Relaxed structures: R-3m RbDyO2(10-14) on Fd-3m Si(110)

3 cells of RbDyO2(10-14) on 4 of Si(110), with [20-2-1] along [1-10]; the film is strained by +4.5% and +0.9% in the plane and −1.2% along its normal. The learned potential PET-MAD placed the film on the substrate, for up to three pairs of terminations. DFT then relaxed up to 6 Å on each side of the interface, with the rest of the substrate held and the rest of the film rigid, and the same atoms of each slab alone.

The interface (24 Dy, 8 H, 48 O, 24 Rb and 96 Si atoms), relaxed in r2SCAN+rVV10:
200
Lattice="7.6806 0 0 0 10.862 0 0 0 57.6" pbc="T T F"
H 0.008 2.223 7.068
H 3.848 2.223 7.068
H 1.932 4.58 7.068
H 5.772 4.58 7.068
H 0.008 7.654 7.068
H 3.848 7.654 7.068
H 1.932 10.011 7.068
H 5.772 10.011 7.068
Si 1.927 0.02 8.284
Si 5.768 0.02 8.284
Si 0.008 1.355 8.284
Si 3.849 1.355 8.284
Si 1.927 5.451 8.284
Si 5.768 5.451 8.284
Si 0.008 6.786 8.284
Si 3.849 6.786 8.284
Si 0.006 2.723 10.184
Si 3.846 2.723 10.184
Si 1.927 4.077 10.183
Si 5.767 4.077 10.183
Si 0.006 8.154 10.184
Si 3.846 8.154 10.184
Si 1.927 9.508 10.183
Si 5.767 9.508 10.183
Si 1.922 0.004 12.098
Si 5.763 0.004 12.098
Si 0.004 1.359 12.097
Si 3.844 1.359 12.097
Si 1.922 5.435 12.098
Si 5.763 5.435 12.098
Si 0.004 6.79 12.097
Si 3.844 6.79 12.097
Si 0 2.716 14.011
Si 3.84 2.716 14.011
Si 1.92 4.073 14.011
Si 5.76 4.073 14.011
Si 0 8.146 14.011
Si 3.84 8.146 14.011
Si 1.92 9.504 14.011
Si 5.76 9.504 14.011
Si 1.92 0 15.931
Si 5.76 0 15.931
Si 0 1.358 15.931
Si 3.84 1.358 15.931
Si 1.92 5.431 15.931
Si 5.76 5.431 15.931
Si 0 6.789 15.931
Si 3.84 6.789 15.931
Si 0 2.716 17.851
Si 3.84 2.716 17.851
Si 1.92 4.073 17.851
Si 5.76 4.073 17.851
Si 0 8.146 17.851
Si 3.84 8.146 17.851
Si 1.92 9.504 17.851
Si 5.76 9.504 17.851
Si 1.92 0 19.771
Si 5.76 0 19.771
Si 0 1.358 19.771
Si 3.84 1.358 19.771
Si 1.92 5.431 19.771
Si 5.76 5.431 19.771
Si 0 6.789 19.771
Si 3.84 6.789 19.771
Si 0 2.716 21.692
Si 3.84 2.716 21.692
Si 1.92 4.073 21.692
Si 5.76 4.073 21.692
Si 0 8.146 21.692
Si 3.84 8.146 21.692
Si 1.92 9.504 21.692
Si 5.76 9.504 21.692
Si 1.92 0 23.612
Si 5.76 0 23.612
Si 0 1.358 23.612
Si 3.84 1.358 23.612
Si 1.92 5.431 23.612
Si 5.76 5.431 23.612
Si 0 6.789 23.612
Si 3.84 6.789 23.612
Si 1.916 4.062 25.532
Si 3.836 8.131 25.523
Si 7.678 8.158 25.487
Si 1.913 9.478 25.469
Si 5.744 9.478 25.5
Si 3.847 2.718 25.61
Si 7.659 2.708 25.578
Si 5.793 4.171 25.643
Si 2.009 5.501 27.366
Si 3.734 1.129 27.48
Si 7.585 1.177 27.456
Si 3.897 6.886 27.51
Si 0.238 7.024 27.518
Si 1.766 10.634 27.491
Si 5.671 10.695 27.49
Si 5.905 5.665 27.568
Si 3.793 3.019 28.771
Si 7.637 2.998 28.839
Si 1.424 8.716 28.93
Si 1.883 4.196 29.314
Si 5.719 4.151 29.381
Si 5.167 9.661 29.533
Si 3.617 7.853 29.635
Si 7.168 8.922 30.3
O 7.27 8.636 31.892
Rb 2.174 10.588 31.887
Rb 1.772 6.63 32.142
O 7.088 1.588 32.445
Rb 1.878 3.211 32.451
O 7.002 5.218 32.516
Dy 5.485 6.826 32.546
Dy 5.735 3.405 32.617
Dy 5.626 10.81 32.597
O 4.188 1.55 32.777
O 4.132 5.132 32.816
O 4.347 8.863 32.804
O 5.526 6.973 34.729
O 5.534 3.367 34.808
Rb 0.344 8.788 34.838
O 5.586 10.649 34.781
Rb 0.286 1.527 35.031
Rb 0.243 5.195 35.044
Dy 4.021 5.167 35.05
Dy 4.06 8.806 34.996
Dy 4.041 1.567 35.055
O 2.585 3.358 35.276
O 2.586 6.998 35.258
O 2.602 10.609 35.253
O 3.973 1.557 37.31
O 3.973 5.178 37.31
O 3.973 8.798 37.31
Dy 2.487 3.369 37.549
Dy 2.487 6.99 37.549
Dy 2.487 10.611 37.549
Rb 6.326 3.371 37.551
Rb 6.326 6.992 37.551
Rb 6.326 10.613 37.551
O 0.998 1.563 37.789
O 0.998 5.184 37.789
O 0.998 8.804 37.789
O 2.381 3.367 39.832
O 2.381 6.988 39.832
O 2.381 10.609 39.832
Dy 0.895 1.559 40.072
Rb 4.734 1.561 40.073
Dy 0.895 5.18 40.072
Rb 4.734 5.182 40.073
Dy 0.895 8.8 40.072
Rb 4.734 8.802 40.073
O 7.086 3.373 40.312
O 7.086 6.994 40.312
O 7.086 10.615 40.312
O 0.788 1.557 42.355
O 0.788 5.178 42.355
O 0.788 8.798 42.355
Rb 3.141 3.371 42.595
Dy 6.983 3.369 42.594
Rb 3.141 6.992 42.595
Dy 6.983 6.99 42.594
Rb 3.141 10.613 42.595
Dy 6.983 10.611 42.594
O 5.493 1.563 42.834
O 5.493 5.184 42.834
O 5.493 8.804 42.834
O 6.877 3.367 44.877
O 6.877 6.988 44.877
O 6.877 10.609 44.877
Rb 1.549 1.561 45.118
Dy 5.391 1.559 45.116
Rb 1.549 5.182 45.118
Dy 5.391 5.18 45.116
Rb 1.549 8.802 45.118
Dy 5.391 8.8 45.116
O 3.901 3.373 45.356
O 3.901 6.994 45.356
O 3.901 10.615 45.356
O 5.293 1.561 47.41
O 5.293 5.182 47.41
O 5.293 8.802 47.41
Dy 3.855 3.369 47.671
Rb 7.572 3.369 47.668
Dy 3.855 6.989 47.671
Rb 7.572 6.99 47.668
Dy 3.855 10.61 47.671
Rb 7.572 10.61 47.668
O 2.326 1.559 47.869
O 2.326 5.18 47.869
O 2.326 8.801 47.869
O 3.69 3.366 49.921
O 3.69 6.987 49.921
O 3.69 10.607 49.921
Dy 2.123 1.56 50.02
Dy 2.123 5.181 50.02
Dy 2.123 8.801 50.02
O 0.772 3.365 50.265
O 0.772 6.986 50.265
O 0.772 10.606 50.265
Rb 5.986 1.556 50.517
Rb 5.986 5.176 50.517
Rb 5.986 8.797 50.517

The strained slab of R-3m RbDyO2(10-14) alone (24 Dy, 48 O and 24 Rb atoms), relaxed in r2SCAN+rVV10:
96
Lattice="7.6806 0 0 0 10.862 0 0 0 32" pbc="T T F"
Rb 1.917 3.372 6.889
Rb 1.917 6.993 6.886
Rb 1.918 10.615 6.885
O 7.108 1.565 7.105
O 7.107 5.186 7.105
O 7.108 8.806 7.106
Dy 5.762 3.376 7.342
Dy 5.762 6.997 7.341
Dy 5.762 10.617 7.342
O 4.208 1.564 7.428
O 4.208 5.185 7.428
O 4.208 8.806 7.428
O 5.564 3.376 9.479
O 5.564 6.996 9.479
O 5.564 10.617 9.479
Rb 0.309 1.565 9.699
Dy 4.037 1.565 9.68
Rb 0.31 5.19 9.698
Dy 4.037 5.186 9.68
Rb 0.309 8.806 9.699
Dy 4.036 8.807 9.68
O 2.6 3.376 9.918
O 2.6 6.996 9.918
O 2.6 10.617 9.918
O 3.99 1.564 11.977
O 3.99 5.184 11.977
O 3.99 8.805 11.977
Dy 2.504 3.376 12.216
Rb 6.343 3.378 12.218
Dy 2.504 6.997 12.216
Rb 6.343 6.999 12.218
Dy 2.504 10.618 12.216
Rb 6.343 10.62 12.218
O 1.014 1.57 12.456
O 1.014 5.19 12.456
O 1.014 8.811 12.456
O 2.398 3.374 14.499
O 2.398 6.995 14.499
O 2.398 10.616 14.499
Dy 0.912 1.566 14.739
Rb 4.75 1.568 14.74
Dy 0.912 5.187 14.739
Rb 4.75 5.189 14.74
Dy 0.912 8.807 14.739
Rb 4.75 8.809 14.74
O 7.103 3.38 14.979
O 7.103 7.001 14.979
O 7.103 10.621 14.979
O 0.805 1.564 17.021
O 0.805 5.184 17.021
O 0.805 8.805 17.021
Rb 3.158 3.378 17.262
Dy 7 3.376 17.261
Rb 3.158 6.999 17.262
Dy 7 6.997 17.261
Rb 3.158 10.62 17.262
Dy 7 10.618 17.261
O 5.51 1.57 17.501
O 5.51 5.19 17.501
O 5.51 8.811 17.501
O 6.894 3.374 19.544
O 6.894 6.995 19.544
O 6.894 10.616 19.544
Rb 1.566 1.568 19.785
Dy 5.408 1.566 19.783
Rb 1.566 5.189 19.785
Dy 5.408 5.187 19.783
Rb 1.566 8.809 19.785
Dy 5.408 8.807 19.783
O 3.918 3.38 20.023
O 3.918 7.001 20.023
O 3.918 10.621 20.023
O 5.31 1.568 22.077
O 5.31 5.189 22.077
O 5.31 8.809 22.077
Dy 3.872 3.376 22.338
Rb 7.589 3.376 22.335
Dy 3.872 6.996 22.338
Rb 7.589 6.997 22.335
Dy 3.872 10.617 22.338
Rb 7.589 10.617 22.335
O 2.342 1.566 22.535
O 2.342 5.187 22.535
O 2.342 8.808 22.535
O 3.707 3.373 24.587
O 3.707 6.994 24.587
O 3.707 10.614 24.587
Dy 2.139 1.567 24.687
Dy 2.139 5.188 24.687
Dy 2.139 8.808 24.687
O 0.789 3.372 24.932
O 0.789 6.993 24.932
O 0.789 10.613 24.932
Rb 6.003 1.563 25.184
Rb 6.003 5.183 25.184
Rb 6.003 8.804 25.184
